Relaxed crystal structures

BaSi2 (P-3m1), relaxed in PBE:
{"group": "P-3m1", "cell": {"a": 4.071, "c": 5.34}, "sites": [["Ba", "1a", 0, 0, 0], ["Si", "2d", "1/3", "2/3", 0.436]]}

Ba2Pt (P-3m1), relaxed in PBE:
{"group": "P-3m1", "cell": {"a": 4.605, "c": 7.513}, "sites": [["Pt", "1a", 0, 0, 0], ["Ba", "2d", "1/3", "2/3", 0.2224]]}

Ba2As (P-3m1), relaxed in PBE:
{"group": "P-3m1", "cell": {"a": 4.747, "c": 8.197}, "sites": [["As", "1a", 0, 0, 0], ["Ba", "2d", "1/3", "2/3", 0.2132]]}

Ba2Au (P-3m1), relaxed in PBE:
{"group": "P-3m1", "cell": {"a": 4.79, "c": 7.626}, "sites": [["Au", "1a", 0, 0, 0], ["Ba", "2d", "1/3", "2/3", 0.2304]]}

Ba2Ir (P-3m1), relaxed in PBE:
{"group": "P-3m1", "cell": {"a": 4.543, "c": 7.487}, "sites": [["Ir", "1a", 0, 0, 0], ["Ba", "2d", "1/3", "2/3", 0.2112]]}

Ba2Rh (P-3m1), relaxed in PBE:
{"group": "P-3m1", "cell": {"a": 4.516, "c": 7.44}, "sites": [["Rh", "1a", 0, 0, 0], ["Ba", "2d", "1/3", "2/3", 0.2177]]}

Sr2Ir (P-3m1), relaxed in PBE:
{"group": "P-3m1", "cell": {"a": 4.413, "c": 6.895}, "sites": [["Ir", "1a", 0, 0, 0], ["Sr", "2d", "1/3", "2/3", 0.2183]]}

Ba2Ru (P-3m1), relaxed in PBE:
{"group": "P-3m1", "cell": {"a": 4.557, "c": 6.938}, "sites": [["Ru", "1a", 0, 0, 0], ["Ba", "2d", "1/3", "2/3", 0.2221]]}
